Relaxed structures from a DFT study of Sn on Ga's site at the inversion domain boundary of the type IDB* on (10-10) in GaN (P63mc)

They can include metastable forms and reference structures, such as a clean host or a free molecule. Learned potentials proposed many of the starting structures, and made any amorphous part.

A guest at one site (Ga143N144Sn, charge +1), relaxed in r2SCAN:
288
Lattice="9.551 0 0 0 10.3685 0 0 0 33.1744" pbc="T T T"
Ga 3.215 10.319 0.818
Ga 9.52 10.319 0.818
N 3.193 3.19 0.862
N 6.368 3.187 0.869
N 9.542 3.19 0.862
Ga 3.195 5.142 0.855
Ga 6.368 5.142 0.861
Ga 9.54 5.142 0.855
N 0.001 8.37 0.87
N 3.183 8.37 0.87
N 6.368 8.375 0.871
Ga 6.368 10.326 0.855
N 1.592 0.626 1.698
Ga 1.592 7.692 1.746
N 4.773 0.593 1.794
N 7.962 0.593 1.794
Ga 1.592 2.598 1.755
Ga 4.779 2.551 1.783
Ga 7.956 2.551 1.783
N 1.592 5.755 1.787
N 4.777 5.78 1.791
N 7.958 5.78 1.791
Ga 4.779 7.729 1.782
Ga 7.956 7.729 1.782
N 1.592 3.159 3.63
N 4.784 3.191 3.625
N 7.951 3.191 3.625
Ga 1.592 5.135 3.632
Ga 4.785 5.143 3.626
Ga 7.95 5.144 3.626
N 1.592 8.281 3.629
N 4.774 8.37 3.63
N 7.962 8.37 3.63
Sn 1.592 10.336 3.633
Ga 4.817 10.319 3.627
Ga 7.918 10.32 3.627
N 3.261 0.627 4.603
N 6.368 0.6 4.565
N 9.474 0.627 4.603
Ga 3.208 2.597 4.564
Ga 6.368 2.553 4.553
Ga 9.527 2.597 4.564
N 3.187 5.755 4.555
N 6.368 5.781 4.554
N 9.548 5.755 4.555
Ga 3.215 7.688 4.566
Ga 6.368 7.726 4.552
Ga 9.52 7.689 4.566
N 3.186 3.202 6.4
N 6.368 3.2 6.388
N 9.549 3.202 6.4
Ga 3.186 5.145 6.422
Ga 6.368 5.146 6.41
Ga 9.549 5.145 6.422
N -0.001 8.382 6.383
N 3.185 8.382 6.383
N 6.368 8.385 6.384
Ga 6.368 10.327 6.421
Ga 3.204 10.321 6.464
Ga 9.531 10.321 6.464
N 1.592 0.588 7.286
N 4.787 0.593 7.304
N 7.948 0.594 7.304
Ga 1.592 2.574 7.291
Ga 4.782 2.577 7.296
Ga 7.954 2.577 7.296
N 1.592 5.776 7.286
N 4.778 5.776 7.287
N 7.957 5.776 7.287
Ga 1.592 7.752 7.287
Ga 4.781 7.753 7.289
Ga 7.954 7.753 7.289
N 1.592 2.642 9.224
N 4.777 2.646 9.23
N 7.958 2.646 9.23
Ga 1.592 5.847 9.245
Ga 4.776 5.846 9.245
Ga 7.959 5.846 9.245
N 1.592 7.829 9.221
N 4.776 7.828 9.223
N 7.959 7.828 9.223
Ga 1.592 0.665 9.253
Ga 4.78 0.667 9.259
Ga 7.955 0.667 9.259
N 0 0.031 10.122
N 3.184 0.031 10.122
N 6.368 0.03 10.131
Ga 0.001 3.272 10.117
Ga 3.184 3.272 10.117
Ga 6.368 3.274 10.121
N 0.001 5.216 10.119
N 3.184 5.216 10.119
N 6.368 5.217 10.122
Ga 0 8.455 10.115
Ga 3.184 8.455 10.115
Ga 6.368 8.454 10.117
Ga 0.001 0.682 11.974
Ga 3.184 0.682 11.974
Ga 6.368 0.683 11.978
N 0.001 2.632 11.953
N 3.184 2.632 11.953
N 6.368 2.632 11.956
Ga 0 5.867 11.97
Ga 3.184 5.867 11.97
Ga 6.368 5.867 11.972
N 0 7.816 11.951
N 3.184 7.816 11.951
N 6.368 7.816 11.953
N 1.592 0.037 12.873
N 4.775 0.037 12.874
N 7.961 0.037 12.874
Ga 1.592 3.269 12.878
Ga 4.775 3.269 12.878
Ga 7.96 3.269 12.878
N 1.592 5.222 12.871
N 4.775 5.222 12.872
N 7.96 5.222 12.872
Ga 1.592 8.452 12.876
Ga 4.775 8.452 12.877
Ga 7.96 8.452 12.877
Ga 1.592 0.677 14.718
Ga 4.775 0.677 14.719
Ga 7.96 0.677 14.719
N 1.592 2.629 14.709
N 4.775 2.629 14.71
N 7.96 2.629 14.71
Ga 1.592 5.861 14.717
Ga 4.776 5.861 14.717
Ga 7.96 5.861 14.717
N 1.592 7.814 14.708
N 4.776 7.814 14.709
N 7.96 7.814 14.709
N 0.001 0.036 15.628
N 3.184 0.036 15.628
N 6.368 0.037 15.627
Ga 0 3.268 15.632
Ga 3.184 3.268 15.632
Ga 6.368 3.268 15.631
N 0 5.221 15.627
N 3.184 5.221 15.627
N 6.368 5.221 15.626
Ga 0 8.452 15.631
Ga 3.184 8.452 15.631
Ga 6.368 8.452 15.631
Ga 0 0.676 17.469
Ga 3.184 0.676 17.469
Ga 6.368 0.676 17.469
N 0 2.628 17.465
N 3.184 2.628 17.465
N 6.368 2.628 17.464
Ga 0 5.86 17.468
Ga 3.184 5.86 17.468
Ga 6.368 5.86 17.468
N 0 7.813 17.464
N 3.184 7.813 17.464
N 6.368 7.813 17.464
N 1.592 0.037 18.382
N 4.776 0.037 18.382
N 7.96 0.037 18.382
Ga 1.592 3.269 18.382
Ga 4.776 3.269 18.382
Ga 7.959 3.269 18.382
N 1.592 5.221 18.381
N 4.776 5.221 18.381
N 7.959 5.221 18.381
Ga 1.592 8.453 18.382
Ga 4.776 8.453 18.382
Ga 7.959 8.453 18.382
Ga 1.592 0.675 20.221
Ga 4.776 0.675 20.221
Ga 7.959 0.675 20.221
N 1.592 2.629 20.219
N 4.776 2.629 20.219
N 7.959 2.629 20.219
Ga 1.592 5.859 20.221
Ga 4.776 5.859 20.221
Ga 7.959 5.859 20.221
N 1.592 7.813 20.219
N 4.776 7.813 20.219
N 7.959 7.813 20.219
N 0 0.038 21.136
N 3.184 0.038 21.136
N 6.368 0.038 21.136
Ga 0 3.273 21.128
Ga 3.184 3.273 21.128
Ga 6.368 3.273 21.128
N 0 5.223 21.137
N 3.184 5.223 21.137
N 6.368 5.223 21.137
Ga 0 8.458 21.127
Ga 3.184 8.458 21.127
Ga 6.368 8.458 21.127
Ga 0 0.678 22.98
Ga 3.184 0.678 22.98
Ga 6.368 0.678 22.98
N 0 2.622 22.97
N 3.184 2.622 22.97
N 6.368 2.622 22.97
Ga 0 5.862 22.98
Ga 3.184 5.862 22.981
Ga 6.368 5.862 22.98
N 0 7.806 22.97
N 3.184 7.806 22.97
N 6.368 7.806 22.969
N 1.592 0.05 23.863
N 4.776 0.05 23.862
N 7.96 0.05 23.862
Ga 1.592 3.254 23.851
Ga 4.776 3.254 23.851
Ga 7.96 3.254 23.851
N 1.592 5.234 23.864
N 4.776 5.235 23.863
N 7.96 5.235 23.863
Ga 1.592 8.437 23.851
Ga 4.776 8.437 23.85
Ga 7.96 8.437 23.85
N 1.592 3.188 25.802
N 4.775 3.189 25.801
N 7.96 3.189 25.801
Ga 1.592 5.169 25.804
Ga 4.775 5.169 25.803
Ga 7.96 5.169 25.803
N 1.592 8.373 25.802
N 4.775 8.373 25.801
N 7.96 8.373 25.801
Ga 1.592 10.354 25.802
Ga 4.775 10.354 25.801
Ga 7.96 10.354 25.801
N 0 0.615 26.694
N 3.184 0.615 26.694
N 6.368 0.615 26.691
Ga 0 2.559 26.673
Ga 3.184 2.559 26.673
Ga 6.368 2.559 26.672
N 0 5.799 26.696
N 3.184 5.799 26.696
N 6.368 5.799 26.695
Ga 0 7.743 26.674
Ga 3.184 7.743 26.674
Ga 6.368 7.743 26.673
N 0 3.196 28.529
N 3.184 3.196 28.529
N 6.368 3.197 28.527
Ga 0 5.145 28.528
Ga 3.184 5.145 28.528
Ga 6.368 5.145 28.527
N 0 8.38 28.53
N 3.184 8.38 28.53
N 6.368 8.38 28.528
Ga 0 10.329 28.524
Ga 3.184 10.329 28.524
Ga 6.368 10.329 28.52
N 1.592 0.604 29.442
N 4.778 0.604 29.441
N 7.957 0.604 29.441
Ga 1.592 2.558 29.433
Ga 4.777 2.559 29.432
Ga 7.958 2.559 29.432
N 1.592 5.787 29.448
N 4.776 5.788 29.447
N 7.959 5.788 29.447
Ga 1.592 7.741 29.433
Ga 4.776 7.741 29.433
Ga 7.959 7.741 29.434
N 1.592 3.192 31.285
N 4.778 3.194 31.283
N 7.957 3.194 31.283
Ga 1.592 5.145 31.276
Ga 4.778 5.146 31.275
Ga 7.957 5.146 31.275
N 1.592 8.377 31.286
N 4.778 8.377 31.285
N 7.957 8.377 31.285
Ga 1.592 10.328 31.266
Ga 4.783 10.329 31.264
Ga 7.952 10.329 31.264
N 3.189 0.601 32.186
N 6.367 0.6 32.204
N 9.546 0.601 32.186
Ga 3.187 2.556 32.185
Ga 6.368 2.554 32.193
Ga 9.548 2.556 32.185
N -0.001 5.784 32.204
N 3.185 5.784 32.204
N 6.367 5.783 32.207
Ga 3.186 7.734 32.186
Ga 6.367 7.735 32.195
Ga 9.549 7.734 32.186

A guest at one site (Ga143N144Sn, charge +1), relaxed in r2SCAN:
288
Lattice="9.551 0 0 0 10.3685 0 0 0 33.1744" pbc="T T T"
N 3.261 3.22 0.823
N 9.474 3.22 0.823
N 6.367 3.193 0.86
Ga 6.367 5.149 0.865
Ga 3.207 5.193 0.854
Ga 9.527 5.193 0.854
N 3.187 8.348 0.869
N 9.548 8.348 0.869
N 6.367 8.374 0.87
Ga 3.215 10.285 0.85
Ga 6.367 10.322 0.864
Ga 9.519 10.285 0.85
N 1.592 0.504 1.795
N 4.773 0.593 1.794
N 7.961 0.593 1.794
Ga 4.817 2.541 1.799
Ga 7.918 2.541 1.799
Sn 1.592 2.558 1.794
N 1.592 5.752 1.795
N 4.784 5.783 1.799
N 7.951 5.783 1.799
Ga 1.592 7.726 1.794
Ga 4.785 7.734 1.799
Ga 7.949 7.734 1.799
N 4.772 3.187 3.631
N 7.962 3.187 3.631
Ga 4.779 5.147 3.643
Ga 7.956 5.147 3.643
N 1.592 8.35 3.637
N 4.777 8.375 3.633
N 7.958 8.375 3.633
Ga 4.779 10.325 3.643
Ga 7.956 10.325 3.643
N 1.592 3.22 3.727
Ga 1.592 5.194 3.671
Ga 1.592 10.289 3.68
N 0.001 0.596 4.555
N 3.183 0.596 4.555
N 6.367 0.601 4.553
Ga 3.215 2.54 4.601
Ga 6.367 2.548 4.562
Ga 9.519 2.541 4.601
N 3.193 5.785 4.563
N 6.367 5.781 4.555
N 9.541 5.785 4.563
Ga 3.194 7.733 4.562
Ga 6.367 7.733 4.557
Ga 9.54 7.733 4.562
N 3.189 3.207 6.409
N 6.367 3.205 6.39
N 9.546 3.207 6.409
Ga 3.187 5.152 6.423
Ga 6.367 5.151 6.414
Ga 9.547 5.152 6.423
N 3.184 8.388 6.391
N 6.367 8.388 6.387
N 9.55 8.388 6.391
Ga 3.186 10.33 6.424
Ga 6.367 10.332 6.414
Ga 9.549 10.33 6.424
N 1.592 0.596 7.286
N 4.777 0.596 7.287
N 7.957 0.596 7.287
Ga 1.592 2.576 7.298
Ga 4.783 2.577 7.3
Ga 7.952 2.577 7.3
N 1.592 5.779 7.286
N 4.778 5.78 7.288
N 7.956 5.78 7.288
Ga 1.592 7.76 7.288
Ga 4.778 7.761 7.289
Ga 7.957 7.761 7.289
Ga 1.592 0.66 9.245
Ga 4.776 0.659 9.245
Ga 7.958 0.659 9.245
N 1.592 2.641 9.23
N 4.777 2.641 9.232
N 7.957 2.641 9.232
Ga 1.592 5.846 9.244
Ga 4.776 5.847 9.244
Ga 7.958 5.847 9.244
N 1.592 7.827 9.224
N 4.776 7.827 9.225
N 7.959 7.827 9.225
N 0 0.029 10.12
N 3.184 0.029 10.12
N 6.367 0.029 10.121
Ga -0.001 3.27 10.117
Ga 3.184 3.27 10.117
Ga 6.367 3.271 10.121
N 0 5.214 10.119
N 3.184 5.214 10.119
N 6.367 5.214 10.121
Ga 0 8.454 10.114
Ga 3.183 8.454 10.114
Ga 6.367 8.454 10.115
Ga 0 0.681 11.969
Ga 3.183 0.681 11.969
Ga 6.367 0.681 11.97
N 0 2.63 11.954
N 3.184 2.63 11.954
N 6.367 2.63 11.956
Ga 0 5.865 11.968
Ga 3.183 5.865 11.968
Ga 6.367 5.866 11.969
N 0 7.815 11.952
N 3.183 7.815 11.952
N 6.367 7.815 11.953
N 1.592 0.036 12.871
N 4.775 0.036 12.871
N 7.959 0.036 12.871
Ga 1.592 3.267 12.875
Ga 4.775 3.267 12.876
Ga 7.959 3.267 12.876
N 1.592 5.221 12.87
N 4.775 5.221 12.871
N 7.959 5.221 12.871
Ga 1.592 8.451 12.874
Ga 4.775 8.451 12.874
Ga 7.959 8.451 12.874
Ga 1.592 0.676 14.714
Ga 4.775 0.676 14.714
Ga 7.959 0.676 14.714
N 1.592 2.628 14.709
N 4.775 2.628 14.709
N 7.959 2.628 14.709
Ga 1.592 5.86 14.714
Ga 4.775 5.86 14.714
Ga 7.959 5.86 14.714
N 1.592 7.813 14.708
N 4.775 7.813 14.708
N 7.959 7.813 14.708
N 0 0.036 15.626
N 3.183 0.036 15.626
N 6.367 0.036 15.626
Ga 0 3.267 15.629
Ga 3.183 3.267 15.629
Ga 6.367 3.267 15.629
N 0 5.22 15.626
N 3.183 5.22 15.626
N 6.367 5.22 15.625
Ga 0 8.452 15.628
Ga 3.183 8.452 15.628
Ga 6.367 8.452 15.628
Ga 0 0.675 17.465
Ga 3.183 0.675 17.465
Ga 6.367 0.675 17.465
N 0 2.628 17.463
N 3.183 2.628 17.463
N 6.367 2.628 17.463
Ga 0 5.86 17.465
Ga 3.183 5.86 17.465
Ga 6.367 5.86 17.465
N 0 7.812 17.463
N 3.183 7.812 17.463
N 6.367 7.812 17.463
N 1.592 0.036 18.381
N 4.775 0.037 18.381
N 7.959 0.037 18.381
Ga 1.592 3.268 18.379
Ga 4.775 3.268 18.379
Ga 7.959 3.268 18.379
N 1.592 5.221 18.38
N 4.775 5.221 18.38
N 7.959 5.221 18.38
Ga 1.592 8.453 18.379
Ga 4.775 8.453 18.379
Ga 7.959 8.453 18.379
Ga 1.592 0.675 20.218
Ga 4.775 0.675 20.218
Ga 7.959 0.675 20.218
N 1.592 2.629 20.218
N 4.775 2.629 20.218
N 7.959 2.629 20.218
Ga 1.592 5.86 20.218
Ga 4.775 5.86 20.218
Ga 7.959 5.86 20.218
N 1.592 7.813 20.218
N 4.775 7.813 20.218
N 7.959 7.813 20.218
N 0 0.039 21.136
N 3.183 0.039 21.136
N 6.367 0.039 21.136
Ga 0 3.274 21.124
Ga 3.183 3.274 21.124
Ga 6.367 3.274 21.124
N 0 5.223 21.135
N 3.183 5.223 21.135
N 6.367 5.223 21.135
Ga 0 8.458 21.124
Ga 3.183 8.458 21.124
Ga 6.367 8.458 21.124
Ga 0 0.679 22.978
Ga 3.183 0.679 22.978
Ga 6.367 0.679 22.978
N 0 2.623 22.968
N 3.183 2.623 22.968
N 6.367 2.623 22.968
Ga 0 5.863 22.977
Ga 3.183 5.863 22.977
Ga 6.367 5.863 22.977
N 0 7.807 22.969
N 3.183 7.807 22.969
N 6.367 7.807 22.969
Ga 1.592 3.255 23.847
Ga 4.775 3.255 23.846
Ga 7.959 3.255 23.846
Ga 1.592 8.438 23.848
Ga 4.775 8.439 23.848
Ga 7.959 8.439 23.848
N 1.592 0.051 23.863
N 4.775 0.051 23.863
N 7.959 0.051 23.863
N 1.592 5.235 23.862
N 4.775 5.235 23.861
N 7.959 5.235 23.861
N 1.592 3.188 25.799
N 4.774 3.188 25.798
N 7.96 3.188 25.798
Ga 1.592 5.169 25.8
Ga 4.775 5.17 25.799
Ga 7.959 5.17 25.799
N 1.592 8.372 25.801
N 4.775 8.373 25.801
N 7.959 8.373 25.801
Ga 1.592 10.353 25.801
Ga 4.775 10.353 25.801
Ga 7.96 10.353 25.801
N 0 0.614 26.696
N 3.183 0.614 26.696
N 6.367 0.614 26.694
Ga 0 2.558 26.668
Ga 3.183 2.558 26.668
Ga 6.367 2.558 26.663
N 0 5.798 26.695
N 3.183 5.798 26.695
N 6.367 5.799 26.692
Ga 0 7.743 26.671
Ga 3.183 7.743 26.671
Ga 6.367 7.743 26.67
N 0 3.195 28.527
N 3.183 3.195 28.527
N 6.367 3.196 28.518
Ga -0.001 5.145 28.524
Ga 3.184 5.145 28.524
Ga 6.367 5.146 28.521
N 0 8.378 28.529
N 3.183 8.378 28.529
N 6.367 8.379 28.527
Ga 0 10.327 28.526
Ga 3.183 10.327 28.526
Ga 6.367 10.327 28.523
N 1.592 0.602 29.45
N 4.776 0.602 29.447
N 7.959 0.602 29.447
Ga 1.592 2.555 29.425
Ga 4.78 2.555 29.419
Ga 7.954 2.555 29.419
N 1.592 5.785 29.447
N 4.777 5.787 29.444
N 7.958 5.787 29.444
Ga 1.592 7.74 29.433
Ga 4.776 7.741 29.432
Ga 7.958 7.741 29.432
N 1.592 3.187 31.287
N 4.786 3.194 31.269
N 7.948 3.194 31.269
Ga 1.592 5.145 31.273
Ga 4.781 5.148 31.27
Ga 7.953 5.148 31.27
N 1.592 8.375 31.286
N 4.777 8.375 31.285
N 7.957 8.375 31.285
Ga 1.592 10.324 31.275
Ga 4.781 10.325 31.272
Ga 7.953 10.325 31.272
Ga 3.204 2.543 32.147
Ga 9.53 2.543 32.147
N 3.184 0.595 32.209
N 6.367 0.598 32.208
N 9.55 0.595 32.209
Ga 6.367 2.549 32.188
N 3.185 5.783 32.195
N 6.367 5.782 32.207
N 9.549 5.783 32.195
Ga 3.185 7.735 32.186
Ga 6.367 7.736 32.199
Ga 9.549 7.735 32.186

A guest at one site (Ga143N144Sn, charge +1), relaxed in r2SCAN:
288
Lattice="9.551 0 0 0 10.3685 0 0 0 33.1744" pbc="T T T"
N 0 3.158 0.872
N 3.192 3.19 0.868
N 6.359 3.19 0.868
Ga 0 5.133 0.873
Ga 3.194 5.141 0.867
Ga 6.358 5.141 0.867
N 0 8.279 0.872
N 3.182 8.369 0.873
N 6.37 8.369 0.873
Sn 0 10.334 0.872
Ga 3.225 10.317 0.868
Ga 6.326 10.317 0.867
N 1.669 0.626 1.844
N 4.776 0.599 1.807
N 7.882 0.626 1.844
Ga 1.616 2.599 1.812
Ga 4.776 2.555 1.801
Ga 7.936 2.599 1.812
N 1.595 5.754 1.797
N 4.776 5.78 1.796
N 7.956 5.754 1.797
Ga 1.624 7.691 1.816
Ga 4.776 7.728 1.802
Ga 7.928 7.691 1.816
N 1.594 3.191 3.646
N 4.776 3.19 3.635
N 7.957 3.191 3.646
Ga 4.776 5.145 3.644
N 1.593 8.371 3.632
N 4.776 8.374 3.633
N 7.959 8.371 3.632
Ga 1.594 5.144 3.657
Ga 7.958 5.144 3.657
Ga 1.613 10.32 3.696
Ga 4.776 10.326 3.655
Ga 7.939 10.32 3.696
N 0 0.595 4.554
N 3.195 0.601 4.573
N 6.357 0.601 4.573
Ga 0 2.549 4.562
Ga 3.19 2.552 4.566
Ga 6.362 2.552 4.566
N 0 5.783 4.556
N 3.186 5.783 4.556
N 6.366 5.783 4.557
Ga 0 7.728 4.56
Ga 3.19 7.729 4.563
Ga 6.362 7.729 4.563
N 0 3.202 6.389
N 3.185 3.205 6.393
N 6.366 3.205 6.393
Ga 0 5.148 6.417
Ga 3.185 5.149 6.417
Ga 6.367 5.149 6.417
N 0 8.388 6.386
N 3.184 8.388 6.39
N 6.367 8.388 6.39
Ga 0 10.331 6.425
Ga 3.189 10.331 6.431
Ga 6.363 10.331 6.431
N 1.592 0.595 7.288
N 4.776 0.595 7.297
N 7.96 0.595 7.288
Ga 1.593 2.577 7.288
Ga 4.776 2.577 7.293
Ga 7.959 2.577 7.289
N 1.592 5.778 7.285
N 4.776 5.779 7.287
N 7.96 5.778 7.285
Ga 1.592 7.758 7.286
Ga 4.776 7.758 7.288
Ga 7.96 7.758 7.286
Ga 1.592 0.664 9.244
Ga 4.776 0.664 9.25
Ga 7.96 0.664 9.244
N 1.592 2.644 9.224
N 4.776 2.645 9.228
N 7.959 2.644 9.224
Ga 1.592 5.847 9.241
Ga 4.776 5.846 9.242
Ga 7.96 5.847 9.241
N 1.592 7.828 9.222
N 4.776 7.828 9.224
N 7.96 7.828 9.222
N 0 0.031 10.119
N 3.183 0.031 10.12
N 6.369 0.031 10.12
Ga 0 3.272 10.112
Ga 3.183 3.272 10.114
Ga 6.368 3.272 10.114
N 0 5.215 10.118
N 3.183 5.216 10.118
N 6.368 5.216 10.118
Ga 0 8.455 10.111
Ga 3.184 8.455 10.112
Ga 6.368 8.455 10.112
N 0 7.816 11.95
Ga 0 0.682 11.967
Ga 3.183 0.682 11.968
Ga 6.368 0.682 11.968
N 0 2.632 11.951
N 3.184 2.632 11.952
N 6.368 2.632 11.952
Ga 0 5.867 11.965
Ga 3.184 5.867 11.966
Ga 6.368 5.867 11.966
N 3.184 7.816 11.95
N 6.368 7.816 11.95
N 1.592 0.037 12.87
N 4.776 0.038 12.87
N 7.96 0.037 12.87
Ga 1.592 3.268 12.872
Ga 4.776 3.268 12.872
Ga 7.96 3.268 12.872
N 1.592 5.222 12.869
N 4.776 5.222 12.869
N 7.96 5.222 12.869
Ga 1.592 8.452 12.871
Ga 4.776 8.452 12.871
Ga 7.96 8.452 12.871
Ga 1.592 0.677 14.712
Ga 4.776 0.677 14.712
Ga 7.96 0.677 14.712
N 1.592 2.629 14.707
N 4.776 2.629 14.707
N 7.96 2.629 14.707
Ga 1.592 5.861 14.711
Ga 4.776 5.861 14.711
Ga 7.96 5.861 14.711
N 1.592 7.814 14.706
N 4.776 7.814 14.706
N 7.96 7.814 14.706
N 0 0.037 15.624
N 3.184 0.037 15.624
N 6.368 0.037 15.624
Ga 0 3.268 15.626
Ga 3.184 3.268 15.625
Ga 6.368 3.268 15.625
N 0 5.221 15.624
N 3.184 5.221 15.624
N 6.368 5.221 15.624
Ga 0 8.452 15.625
Ga 3.184 8.452 15.625
Ga 6.368 8.452 15.625
Ga 0 0.676 17.462
Ga 3.184 0.676 17.462
Ga 6.368 0.676 17.462
N 0 2.629 17.462
N 3.184 2.629 17.461
N 6.368 2.629 17.461
Ga 0 5.86 17.462
Ga 3.184 5.86 17.462
Ga 6.368 5.86 17.462
N 0 7.813 17.461
N 3.184 7.813 17.461
N 6.368 7.813 17.461
N 1.592 0.037 18.378
N 4.776 0.037 18.378
N 7.96 0.037 18.378
Ga 1.592 3.269 18.376
Ga 4.776 3.269 18.376
Ga 7.96 3.269 18.376
N 1.592 5.221 18.379
N 4.776 5.221 18.379
N 7.96 5.221 18.379
Ga 1.592 8.453 18.376
Ga 4.776 8.453 18.376
Ga 7.96 8.453 18.376
Ga 1.592 0.675 20.215
Ga 4.776 0.675 20.215
Ga 7.96 0.675 20.215
N 1.592 2.629 20.216
N 4.776 2.629 20.216
N 7.96 2.629 20.216
Ga 1.592 5.86 20.215
Ga 4.776 5.86 20.215
Ga 7.96 5.86 20.215
N 1.592 7.813 20.216
N 4.776 7.813 20.216
N 7.96 7.813 20.216
N 0 0.039 21.134
N 3.184 0.039 21.133
N 6.368 0.039 21.133
Ga 0 3.274 21.122
Ga 3.184 3.274 21.121
Ga 6.368 3.274 21.121
N 0 5.223 21.134
N 3.184 5.223 21.134
N 6.368 5.223 21.134
Ga 0 8.458 21.121
Ga 3.184 8.458 21.121
Ga 6.368 8.458 21.121
Ga 0 0.679 22.974
Ga 3.184 0.679 22.973
Ga 6.368 0.679 22.973
N 0 2.623 22.967
N 3.184 2.623 22.967
N 6.368 2.623 22.967
Ga 0 5.863 22.975
Ga 3.184 5.863 22.975
Ga 6.368 5.863 22.975
N 0 7.807 22.967
N 3.184 7.806 22.966
N 6.368 7.806 22.966
Ga 1.592 3.254 23.845
Ga 4.776 3.255 23.844
Ga 7.96 3.254 23.845
Ga 1.592 8.438 23.845
Ga 4.776 8.437 23.844
Ga 7.959 8.438 23.845
N 4.776 0.049 23.856
N 1.592 0.05 23.859
N 7.959 0.05 23.859
N 1.592 5.235 23.862
N 4.776 5.236 23.86
N 7.96 5.235 23.862
N 1.592 3.188 25.799
N 4.776 3.189 25.797
N 7.959 3.188 25.799
Ga 1.592 5.169 25.799
Ga 4.776 5.169 25.798
Ga 7.959 5.169 25.799
N 1.592 8.373 25.799
N 4.776 8.373 25.798
N 7.959 8.373 25.799
Ga 1.593 10.354 25.795
Ga 4.776 10.354 25.792
Ga 7.959 10.354 25.795
N 0 0.614 26.69
N 3.186 0.615 26.688
N 6.366 0.615 26.688
Ga 0 2.559 26.668
Ga 3.185 2.559 26.667
Ga 6.367 2.559 26.667
N 0 5.798 26.695
N 3.184 5.798 26.694
N 6.367 5.798 26.694
Ga 0 7.741 26.668
Ga 3.185 7.742 26.668
Ga 6.367 7.742 26.668
N 0 3.193 28.528
N 3.186 3.194 28.525
N 6.365 3.194 28.525
Ga 0 5.143 28.525
Ga 3.186 5.143 28.524
Ga 6.365 5.143 28.524
N 0 8.377 28.528
N 3.186 8.378 28.528
N 6.366 8.378 28.528
Ga 0 10.325 28.514
Ga 3.191 10.326 28.512
Ga 6.361 10.326 28.512
N 1.597 0.602 29.428
N 4.776 0.601 29.447
N 7.954 0.602 29.428
Ga 1.596 2.558 29.425
Ga 4.776 2.557 29.434
Ga 7.956 2.558 29.425
N 1.593 5.785 29.446
N 4.776 5.784 29.449
N 7.959 5.785 29.446
Ga 1.595 7.736 29.426
Ga 4.776 7.737 29.436
Ga 7.957 7.736 29.426
Ga 1.624 10.318 31.235
Ga 7.928 10.318 31.235
N 1.602 3.19 31.279
N 4.776 3.186 31.286
N 7.95 3.19 31.279
Ga 1.603 5.142 31.273
Ga 4.776 5.141 31.278
Ga 7.949 5.142 31.273
N 1.591 8.37 31.287
N 4.776 8.375 31.288
N 7.96 8.37 31.287
Ga 4.776 10.326 31.272
N 0 0.626 32.114
N 3.181 0.592 32.21
N 6.371 0.593 32.21
Ga 0 2.599 32.172
Ga 3.187 2.551 32.2
Ga 6.364 2.551 32.2
N 0 5.755 32.204
N 3.185 5.78 32.208
N 6.366 5.78 32.208
Ga 0 7.693 32.163
Ga 3.188 7.73 32.2
Ga 6.364 7.73 32.2
